Relaxed surfaces of Cd3Sb2O8 (I41/a)

Miller indices refer to the conventional cell with roughly a = 11.7 Å, c = 9.9 Å. A slab's termination, or an adsorbate's site, needn't be the most stable one. Unless it was free, the lattice is the bulk crystal's, which may come from another functional.

A (101) slab (24 Cd, 64 O and 16 Sb atoms), relaxed in r2SCAN:
104
Lattice="9.5991 0 0 -2.5399 9.257 0 0 0 29.1796" pbc="T T F"
O 6.142 4.127 6.661
O 6.199 7.582 6.727
Cd 8.201 3.23 7.376
Sb 6.293 5.845 7.376
O 0.545 2.146 7.507
O -1.406 5.524 7.536
Cd -2.113 9.179 7.631
O -0.227 8.089 7.797
O 0.912 4.749 8.043
O 3.385 2.099 8.323
Sb -0.004 6.392 8.642
Sb 1.831 3.113 8.693
O 3.725 8.766 8.788
Cd 4.02 0.11 9.044
O 5.488 5.744 9.125
O 7.348 2.389 9.208
O 1.401 7.158 9.7
O 6.587 9.193 9.696
O 2.932 4.316 9.802
Cd 3.463 6.587 9.807
Cd 4.996 3.389 9.969
Sb 7.147 0.595 10.094
O -1.033 6.014 10.214
O 0.857 2.551 10.311
Cd 8.339 3.718 10.745
O 2.492 0.251 10.808
O 5.453 1.324 10.766
Cd 6.481 6.677 10.984
Sb 0.668 0.697 11.245
O 4.477 8.168 11.354
O 8.37 1.405 11.572
O 6.404 4.408 11.6
Cd 0.346 7.212 11.86
Cd 1.949 4.094 11.974
O 2.539 6.253 12.111
O -2.046 8.219 12.14
Cd 3.885 1.364 12.419
O 4 3.558 12.378
O -0.166 4.491 12.433
O 1.368 1.715 12.853
Sb 3.579 7.56 13.049
O 1.947 8.658 13.083
O 5.155 6.28 13.156
Sb 5.501 4.329 13.331
Cd 7.65 1.51 13.551
O 5.795 2.413 13.992
O -0.233 6.65 14.058
Cd 7.093 7.493 14.17
O 4.789 8.771 14.158
Sb -0.439 4.722 14.326
O 7.175 4.948 14.315
O 1.482 3.983 14.469
O -0.641 2.695 14.711
O 3.265 1.731 14.865
Sb 1.28 1.957 14.854
O 3.111 7.165 15.022
Cd 0.807 8.443 15.01
O 1.074 0.029 15.121
O 4.645 4.266 15.188
Cd 2.79 5.169 15.629
Sb 4.939 2.35 15.848
O 5.284 0.399 16.024
O 5.953 7.278 16.096
Sb 4.321 8.376 16.131
O -0.527 4.964 16.327
O 1.006 2.187 16.747
O 6.44 3.121 16.802
Cd 6.555 5.314 16.761
O 0.346 7.716 17.04
O 7.901 0.426 17.068
Cd 8.491 2.585 17.206
Cd -2.045 8.724 17.32
O 4.036 2.271 17.58
O 2.07 5.274 17.608
O 3.423 7.768 17.826
Sb 0.173 5.982 17.935
Cd 3.959 0.002 18.196
Cd 2.1 2.961 18.434
O 4.987 5.355 18.414
O -1.651 6.428 18.372
O -0.016 4.127 18.869
O 1.874 0.665 18.965
Sb 3.293 6.084 19.086
Cd 5.444 3.29 19.211
Cd 6.977 0.092 19.372
O 7.508 2.363 19.377
O 1.313 6.742 19.484
O 6.499 8.777 19.48
O 3.091 4.29 19.972
O 4.952 0.934 20.055
Cd 6.42 6.569 20.135
O 4.175 7.17 20.391
Sb 0.845 0.287 20.537
Sb 8.608 3.566 20.487
O 7.055 4.58 20.857
O -0.071 1.93 21.136
O -1.473 7.847 21.383
Cd 0.414 6.757 21.549
O 2.247 1.155 21.644
O 0.295 4.533 21.673
Sb 4.147 0.834 21.803
Cd 2.238 3.449 21.804
O 4.298 2.552 22.519
O 1.701 8.354 22.453

A (101) slab (24 Cd, 64 O and 16 Sb atoms), relaxed in r2SCAN:
104
Lattice="9.5991 0 0 -2.5399 9.257 0 0 0 29.1878" pbc="T T F"
O 7.14 4.448 6.896
O 3.829 5.121 7.39
Cd 3.409 1.324 7.48
O 1.943 2.868 7.744
Sb 5.503 4.417 7.756
O 1.397 8.563 7.871
O 5.309 2.549 8.239
Cd 7.397 1.578 8.426
O -1.083 7.459 8.513
Cd 6.477 7.983 8.518
O -0.141 0.874 8.582
Cd -1.074 5.342 8.65
O 4.397 8.511 8.668
Cd 2.626 5.352 9.195
O 6.079 5.634 9.157
Sb 1.007 2.261 9.298
O -0.649 3.37 9.255
Sb 0.454 8.198 9.498
O 2.497 0.889 9.62
O 0.803 6.274 10.077
O 2.25 3.543 10.41
O 6.769 1.21 10.546
Cd 4.55 2.023 10.454
Sb 4.013 8.506 10.579
O 2.063 8.797 10.61
O 3.854 6.448 10.766
O 5.959 7.802 10.851
Cd 7.895 3.124 11.24
O 5.581 3.87 11.241
O 7.775 5.574 11.167
Sb 5.762 5.795 11.169
O 0.514 1.942 11.264
O -0.458 8.073 11.348
Cd -2.234 9.159 11.712
Sb -0.157 6.245 12.104
O 3.386 1.915 12.323
O 0.253 4.341 12.335
Sb 1.835 3.089 12.352
O 3.909 8.673 12.596
Cd 1.443 9.206 12.995
O 5.421 5.869 13.067
O 1.331 7.017 13.069
O 7.408 2.343 13.192
O 2.893 4.276 13.455
Cd 3.355 6.484 13.557
Cd 5.096 3.415 13.67
O 6.549 9.138 13.675
O -1.108 6.22 13.809
O 0.94 2.375 14.017
Sb 7.197 0.595 14.053
Cd 8.468 3.84 14.429
O 5.393 1.2 14.47
O 2.507 0.096 14.718
Cd 6.491 6.712 14.759
Sb 0.703 0.701 15.135
O 4.42 8.178 15.171
O 6.468 4.332 15.379
O 8.41 1.415 15.512
Cd 0.264 7.137 15.518
Cd 2.005 4.068 15.631
O 2.467 6.276 15.732
O -2.048 8.209 15.996
O 4.029 3.536 16.119
O -0.061 4.684 16.12
Cd 3.917 1.347 16.192
O 1.451 1.879 16.591
Sb 3.525 7.464 16.836
O 5.107 6.212 16.852
O 1.974 8.638 16.865
Sb 5.517 4.307 17.083
Cd 7.594 1.394 17.476
O 5.818 2.48 17.84
O -0.22 6.682 17.947
Cd 7.064 7.429 17.948
O 4.846 8.611 17.924
Sb -0.402 4.757 18.019
O 7.184 4.979 18.021
O -0.599 2.751 18.336
O 1.506 4.105 18.422
O 1.131 0.086 18.642
O 3.297 1.756 18.578
Sb 1.347 2.046 18.609
Cd 0.81 8.53 18.734
O 3.11 7.01 18.778
O 4.557 4.278 19.111
O 5.403 0.407 19.568
Sb 4.906 2.354 19.69
O 6.009 7.183 19.932
Sb 4.353 8.292 19.89
O -0.719 4.918 20.031
Cd 2.734 5.2 19.993
O 0.963 2.041 20.52
Cd 6.434 5.21 20.538
O 8.041 0.422 20.606
Cd 8.482 2.569 20.669
O 6.443 3.094 20.675
Cd -2.037 8.974 20.762
O 0.051 8.003 20.948
O 3.963 1.99 21.317
Sb -0.143 6.135 21.432
O 3.417 7.685 21.444
Cd 1.951 9.229 21.708
O 1.532 5.431 21.798
O 7.819 6.104 22.292

A (112) slab (36 Cd, 96 O and 24 Sb atoms), relaxed in r2SCAN:
156
Lattice="9.5991 0 0 0 16.4635 0 0 0 27.083" pbc="T T F"
O 5.872 10.146 6.742
Cd 7.217 11.761 7.166
O 4.652 15.097 7.188
O 9.427 6.11 7.511
O 9.276 11.284 7.523
Cd 2.839 16.312 7.68
Cd 5.971 0.309 7.916
O 3.696 12.294 8.083
O 7.979 15.816 8.091
O 5.784 7.175 8.243
Sb 6.088 9.005 8.204
Cd 1.492 12.917 8.303
O 7.989 8.858 8.38
O 4.064 1.429 8.471
Sb 1.146 5.193 8.475
O 2.776 4.021 8.573
O 2.5 6.716 8.634
O 6.548 13.205 8.555
Sb 4.589 13.872 8.748
Cd 8.92 1.519 8.902
O 6.814 2.003 8.941
O 1.465 1.098 8.995
O 0.125 3.652 8.967
Cd 4.517 5.516 9.101
Cd 7.933 6.41 9.14
Sb 9.416 10.109 9.058
O 2.793 14.67 9.118
O 6.57 4.729 9.488
O 9.584 13.944 9.525
O 1.305 11.185 9.645
Sb 7.756 14.634 9.621
Sb 2.909 2.342 9.709
O 5.763 15.252 9.712
O 0.487 8.457 9.774
O 5.457 9.823 9.803
Cd 3.433 10.933 9.989
O 0.772 5.88 10.296
Sb 6.481 3.085 10.499
O 4.508 3.274 10.496
Sb 2.014 7.408 10.526
O 8.375 10.679 10.531
Cd 1.244 15.761 10.474
O 4.496 12.961 10.619
O 8.433 16.219 10.712
O 3.67 6.446 11.003
O 3.008 8.999 10.963
O 8.372 2.488 11.075
Cd 6.418 11.571 11.058
O 3.051 0.901 11.206
O 7.539 13.488 11.201
Cd 0.098 4.105 11.286
Cd 4.933 16.422 11.25
O 2.002 3.127 11.357
O 7.434 6.935 11.391
Cd 0.295 12.396 11.487
Cd 5.083 8.253 11.711
O 6.295 1.457 11.845
O 1.962 14.31 11.925
Cd 8.503 8.805 12.017
O 2.537 11.719 12.143
O 6.402 4.217 12.202
Sb 8.229 0.911 12.343
Cd 3.992 4.809 12.35
O 1.045 7.587 12.324
O 0.637 0.762 12.375
Sb 3.574 13.304 12.404
O 6.519 9.818 12.637
O 4.778 14.909 12.752
Sb 2.293 1.775 12.892
Sb 7.191 5.859 13.046
Cd 2.03 9.724 13.037
O 9.089 5.065 13.11
O 9.524 10.393 13.132
O 5.166 12.206 13.104
O 5.452 6.657 13.292
Cd 7.08 13.813 13.342
O 3.796 2.897 13.411
O 8.14 15.784 13.467
O 9.359 13.027 13.616
O 4.104 9.451 13.672
Cd 0.82 14.999 13.741
O 2.448 5.69 13.791
O 2.734 0.142 13.979
O 7.975 1.955 13.951
Cd 5.87 2.623 14.046
Sb 0.709 6.489 14.037
O 8.41 7.282 13.973
Sb 5.607 10.572 14.191
O 3.122 13.902 14.331
O 1.381 2.529 14.446
Cd 3.908 7.538 14.733
Sb 9.27 11.437 14.74
O 7.263 11.586 14.708
Sb 4.326 15.507 14.679
O 6.855 4.761 14.759
O 5.363 0.629 14.94
O 1.498 8.13 14.881
Cd 8.996 3.543 15.066
O 1.605 10.89 15.238
O 5.938 14.502 15.158
Cd 2.817 4.095 15.372
Cd 7.605 16.415 15.596
O 0.466 5.412 15.692
O 5.898 9.22 15.726
Cd 7.802 8.242 15.797
Cd 2.967 12.389 15.833
O 4.849 11.447 15.877
O 0.361 15.324 15.882
Cd 1.482 0.776 16.025
O 9.127 9.859 16.008
O 4.892 3.349 16.12
O 4.23 5.901 16.08
O 9.066 12.592 16.371
O 3.404 15.85 16.464
O 9.124 1.668 16.552
Sb 5.886 4.94 16.557
O 3.392 9.073 16.587
Sb 1.419 9.263 16.584
Cd 6.656 13.05 16.609
O 7.128 6.468 16.787
Cd 4.467 1.414 17.094
O 2.443 2.525 17.28
O 7.413 3.89 17.309
O 6.595 1.162 17.438
Sb 4.991 10.006 17.374
O 2.137 13.559 17.371
Sb 0.144 14.177 17.462
O 1.33 7.619 17.595
O 7.916 14.867 17.558
Cd 9.566 5.938 17.943
Sb 8.083 2.239 18.025
Cd 3.383 6.832 17.982
O 5.107 14.141 17.965
O 7.775 8.696 18.116
O 1.086 10.345 18.142
O 6.435 11.25 18.088
Cd 8.579 10.829 18.181
Sb 3.311 14.939 18.335
O 5.4 5.632 18.449
O 5.123 8.326 18.51
O 1.352 15.606 18.528
Sb 6.754 7.155 18.608
O 3.836 10.918 18.612
O 9.51 3.489 18.703
O 2.116 5.173 18.84
Cd 6.408 15.894 18.78
Sb 1.812 3.342 18.879
O 4.204 0.054 19
O 9.52 12.996 18.992
Cd 1.929 12.039 19.167
Cd 5.061 12.499 19.403
O 8.223 1.064 19.56
O 8.072 6.238 19.572
Cd 0.683 0.587 19.917
O 3.248 13.714 19.895
O 2.028 2.202 20.341

A (100) slab (24 Cd, 64 O and 16 Sb atoms), relaxed in r2SCAN:
104
Lattice="9.8754 0 0 0 11.6414 0 0 0 25.1062" pbc="T T F"
O 0.986 3.592 6.565
O 1.483 9.412 6.565
O 6.425 2.448 7.297
O 5.919 8.269 7.297
O 3.883 3.433 7.509
Cd 7.222 4.408 7.534
O 8.461 9.254 7.509
Cd 5.122 10.229 7.534
O 9.229 0.364 7.631
Sb 2.309 4.46 7.551
O 3.115 6.184 7.631
Sb 0.16 10.281 7.551
O 4.411 0.487 8.144
O 7.933 6.308 8.144
Cd 0.175 2.352 8.317
Cd 2.294 8.172 8.317
Sb 5.056 2.262 8.627
Sb 7.288 8.083 8.627
O 8.527 3.576 9.178
O 1.437 4.359 9.222
O 3.817 9.397 9.178
O 1.032 10.179 9.222
Cd 7.692 0.138 9.284
Cd 4.652 5.959 9.284
O 5.809 4.12 9.445
O 6.535 9.94 9.445
Cd 2.658 0.01 9.849
Cd 9.686 5.831 9.849
O 6.444 1.723 10.081
O 3.704 2.153 10.084
O 5.9 7.544 10.081
O 8.64 7.974 10.084
O 0.773 1.516 10.282
O 1.696 7.337 10.282
Sb 7.315 3.485 10.683
Sb 5.029 9.305 10.683
Cd 2.221 3.43 11.105
Cd 0.247 9.251 11.105
O 8.163 5.096 11.357
O 3.948 5.462 11.35
O 4.181 10.917 11.357
O 8.396 11.282 11.35
O 1.269 5.283 11.922
O 1.199 11.104 11.922
Sb 9.827 0.937 11.975
Cd 4.675 1.411 11.965
O 8.481 2.452 11.962
Sb 2.517 6.758 11.975
Cd 7.669 7.232 11.965
O 3.863 8.273 11.962
O 6.002 3.495 12.201
O 6.342 9.316 12.201
O 1.065 2.325 12.905
O 1.404 8.146 12.905
O 3.543 3.369 13.144
Cd 9.613 4.41 13.141
Sb 4.889 4.883 13.131
O 8.801 9.19 13.144
Cd 2.732 10.231 13.141
Sb 7.455 10.704 13.131
O 6.207 0.538 13.184
O 6.137 6.358 13.184
O 3.226 0.724 13.749
O 9.119 6.545 13.749
O 8.886 0.359 13.756
O 3.458 6.18 13.756
Cd 7.159 2.39 14.001
Cd 5.185 8.211 14.001
Sb 2.378 2.336 14.423
Sb 0.091 8.157 14.423
O 5.711 4.304 14.824
O 6.634 10.125 14.824
O 8.641 3.668 15.022
O 1.507 4.098 15.025
O 3.703 9.489 15.022
O 0.962 9.918 15.025
Cd 7.596 5.81 15.257
Cd 4.748 11.631 15.257
O 0.872 1.701 15.661
O 1.597 7.522 15.661
Cd 2.755 5.683 15.822
Cd 9.59 11.503 15.822
O 6.375 1.462 15.884
O 3.59 2.244 15.928
O 5.969 7.283 15.884
O 8.755 8.065 15.928
Sb 0.118 3.559 16.479
Sb 2.351 9.379 16.479
Cd 5.113 3.469 16.789
Cd 7.232 9.29 16.789
O 9.349 5.333 16.963
O 2.995 11.154 16.963
O 4.291 5.457 17.475
O 8.053 11.278 17.475
Cd 2.284 1.412 17.573
Sb 7.246 1.361 17.555
O 8.821 2.387 17.597
Cd 0.184 7.233 17.573
Sb 5.098 7.182 17.555
O 3.524 8.208 17.597
O 1.488 3.373 17.809
O 0.981 9.193 17.809
O 5.923 2.229 18.541
O 6.421 8.05 18.541

A (211) slab (36 Cd, 96 O and 24 Sb atoms), relaxed in r2SCAN with the first 77 atoms held:
156
Lattice="9.5991 0 0 -1.9794 15.137 0 0 0 29.1615" pbc="T T F"
Sb 3.787 4.082 11.604
O 6.946 0.234 11.818
Cd 0.23 2.884 11.813
O 5.98 7.837 11.795
Cd 7.059 5.4 11.922
O 1.85 14.448 11.908
O 3.448 10.005 11.99
O 1.412 1.082 12.214
O 4.241 2.161 12.168
Cd 0.835 6.162 12.245
O 6.67 10.754 12.225
Cd 3.945 7.434 12.344
Sb 7.493 8.877 12.441
O 7.565 3.198 12.624
O 8.43 7.185 12.649
Sb 1.542 9.894 12.742
O 4.854 5.224 12.761
O 1.862 7.975 12.759
O 1.385 11.915 12.778
O 2.234 4.15 12.905
O 4.003 13.13 12.949
O -0.44 9.907 12.961
O 7.012 14.154 13.038
Cd 4.8 11.191 13.074
Cd -1.08 12.435 13.084
Sb 5.218 14.648 13.606
Sb 2.121 13.527 13.693
Cd 0.8 0.603 14.215
Cd 4.519 1.846 14.225
O 0.16 3.131 14.337
O 0.328 14.021 14.261
O 3.337 15.045 14.349
O 7.084 8.887 14.393
O 7.934 1.123 14.52
O 7.457 5.063 14.539
O 4.465 7.813 14.538
Sb 7.777 3.144 14.557
O 0.888 5.852 14.65
O 1.753 9.84 14.674
Sb 1.826 4.161 14.857
Cd 5.374 5.604 14.955
O 2.649 2.283 15.074
Cd 8.483 6.876 15.054
O 5.077 10.876 15.131
O 7.907 11.956 15.084
O 5.87 3.032 15.309
Cd 2.26 7.638 15.376
O 5.489 13.726 15.391
O 3.338 5.201 15.503
Cd -0.51 10.154 15.486
O 2.373 12.803 15.481
Sb 5.532 8.956 15.695
Sb 6.327 12.112 16.209
O 0.901 0.73 16.401
O -0.114 8.264 16.423
Cd 2.77 10.914 16.418
O 6.369 7.341 16.513
Cd 0 13.43 16.528
O 7.968 2.898 16.595
O 1.59 3.648 16.83
O 3.952 9.112 16.82
O 6.781 10.191 16.773
Cd 8.464 0.327 16.949
Cd 3.375 14.192 16.85
Sb 2.413 1.77 17.047
O 0.506 11.228 17.229
O 3.351 0.078 17.254
Sb 6.061 2.787 17.347
O 6.381 0.868 17.365
O 5.904 4.808 17.384
O 7.394 13.255 17.366
O 4.774 12.18 17.511
O 4.079 2.8 17.567
O 8.522 6.023 17.555
O 1.932 7.047 17.643
Cd -0.28 4.084 17.679
Cd 3.439 5.328 17.689
O 3.87 1.956 7.292
O 1.687 14.399 7.343
O 9.122 0.105 7.629
Cd 1.789 0.371 7.642
O 0.781 2.375 7.591
O 6.652 1.797 7.826
Cd 2.633 12.49 7.76
Sb 5.039 0.592 7.924
O 1.549 7.901 7.859
Cd 6.276 13.329 8.021
Cd 2.639 3.519 8.146
O 3.793 5.567 8.131
O 2.754 10.427 8.088
O 4.198 14.141 8.065
Sb 8.614 1.922 8.197
O 8.065 3.931 8.312
O 1.144 5.14 8.342
O 7.385 11.514 8.37
Cd 5.84 4.781 8.469
O 7.354 6.424 9.007
Sb 2.41 6.663 9.018
Sb -0.562 5.451 9.204
Cd 0.117 8.948 9.154
Cd 5.953 8.132 9.611
O 4.726 0.772 9.849
O 3.598 8.143 9.814
O 5.227 10.276 9.782
Sb 3.236 10.191 9.938
O 0.013 14.982 9.85
O 8.658 1.651 10.091
O 0.519 6.919 10.056
O 2.902 12.169 10.06
Sb 6.962 11.293 10.23
O 7.84 9.408 10.343
O 6.007 13.015 10.283
O 2.64 2.855 10.366
O 5.401 3.984 10.435
Cd 0.898 12.702 10.543
Cd 3.994 13.907 10.612
O 1.334 10.016 10.66
O 2.867 5.695 10.786
O -1.121 12.378 10.907
Cd 7.441 14.727 10.909
Cd 6.517 2.147 10.964
O -0.588 4.703 10.954
Sb 3.02 0.959 11.065
Sb 0.139 7.518 18.267
Sb 6.657 6.432 18.376
O 4.845 6.984 18.766
O 7.853 8.001 18.918
Cd 3.388 8.634 18.898
O 2.128 1.738 18.974
O 9.131 0.542 19.066
O 1.011 9.151 19.114
Cd 6.887 9.908 19.116
Sb 0.59 11.13 19.108
O 0.328 13.053 19.06
O 2.546 11.279 19.325
O 3.396 13.995 19.283
O 6.062 2.59 19.386
Sb 4.322 12.219 19.431
O 0.072 3.442 19.624
Cd 1.314 14.838 19.606
O 4.903 10.394 19.737
Cd -1.759 13.454 19.73
O 0.472 6.344 19.822
Cd 7.071 0.45 19.905
O 2.905 4.91 19.879
Cd 3.898 2.979 19.967
O 6.899 5.473 19.992
O -1.093 11.031 19.99
O 5.716 13.2 20.291
Sb 0.578 1.566 20.411
Sb 1.175 4.72 20.692
Cd 7.756 3.818 20.948
O -0.495 15.086 20.934
O 8.448 1.742 21.348
O 1.885 2.847 21.314
O -0.046 4.835 22.094
